Relaxed crystal structures

InGaAl3BiSb4 (R3m), relaxed in HSE06+D3:
{"group": "R3m", "cell": {"a": 4.371, "c": 53.576}, "sites": [["In", "3a", 0, 0, 0], ["Bi", "3a", 0, 0, 0.0531], ["Al", "3a", 0, 0, 0.4036], ["Sb", "3a", 0, 0, 0.4527], ["Ga", "3a", 0, 0, 0.8017], ["Sb", "3a", 0, 0, 0.8508], ["Al", "3a", 0, 0, 0.1997], ["Sb", "3a", 0, 0, 0.249], ["Al", "3a", 0, 0, 0.598], ["Sb", "3a", 0, 0, 0.647]]}

InAl4Bi2Sb3 (R3m), relaxed in HSE06+D3:
{"group": "R3m", "cell": {"a": 4.399, "c": 53.908}, "sites": [["In", "3a", 0, 0, 0], ["Bi", "3a", 0, 0, 0.0529], ["Al", "3a", 0, 0, 0.403], ["Bi", "3a", 0, 0, 0.4531], ["Al", "3a", 0, 0, 0.8034], ["Sb", "3a", 0, 0, 0.8524], ["Al", "3a", 0, 0, 0.2011], ["Sb", "3a", 0, 0, 0.2501], ["Al", "3a", 0, 0, 0.5987], ["Sb", "3a", 0, 0, 0.6474]]}

InAl4Bi2Sb3 (R3m), relaxed in r2SCAN+rVV10:
{"group": "R3m", "cell": {"a": 4.455, "c": 54.61}, "sites": [["Al", "3a", 0, 0, 0], ["Bi", "3a", 0, 0, 0.0502], ["Al", "3a", 0, 0, 0.4006], ["Bi", "3a", 0, 0, 0.4508], ["Al", "3a", 0, 0, 0.8011], ["Sb", "3a", 0, 0, 0.8496], ["In", "3a", 0, 0, 0.2021], ["Sb", "3a", 0, 0, 0.2537], ["Al", "3a", 0, 0, 0.6023], ["Sb", "3a", 0, 0, 0.6513]]}

InAl4Bi2Sb3 (I-4m2), relaxed in HSE06+D3:
{"group": "I-4m2", "cell": {"a": 4.394, "c": 31.184}, "sites": [["In", "2a", 0, 0, 0], ["Bi", "4f", 0, 0.5, 0.0569], ["Al", "4e", 0, 0, 0.6067], ["Sb", "4f", 0, 0.5, 0.6545], ["Al", "4e", 0, 0, 0.2023], ["Sb", "2c", 0, 0.5, 0.25]]}

InAl4Bi2Sb3 (C2), relaxed in HSE06+D3:
{"group": "C2", "cell": {"a": 13.883, "b": 6.208, "c": 9.826, "beta": 134.9}, "sites": [["In", "2a", 0, 0, 0], ["Al", "4c", 0.1952, 0.0105, 0.7902], ["Al", "4c", 0.3966, 0.0151, 0.5919], ["Bi", "4c", 0.1035, 0.2748, 0.8959], ["Sb", "4c", 0.2087, 0.747, 0.3147], ["Sb", "2b", 0, 0.7597, 0.5]]}
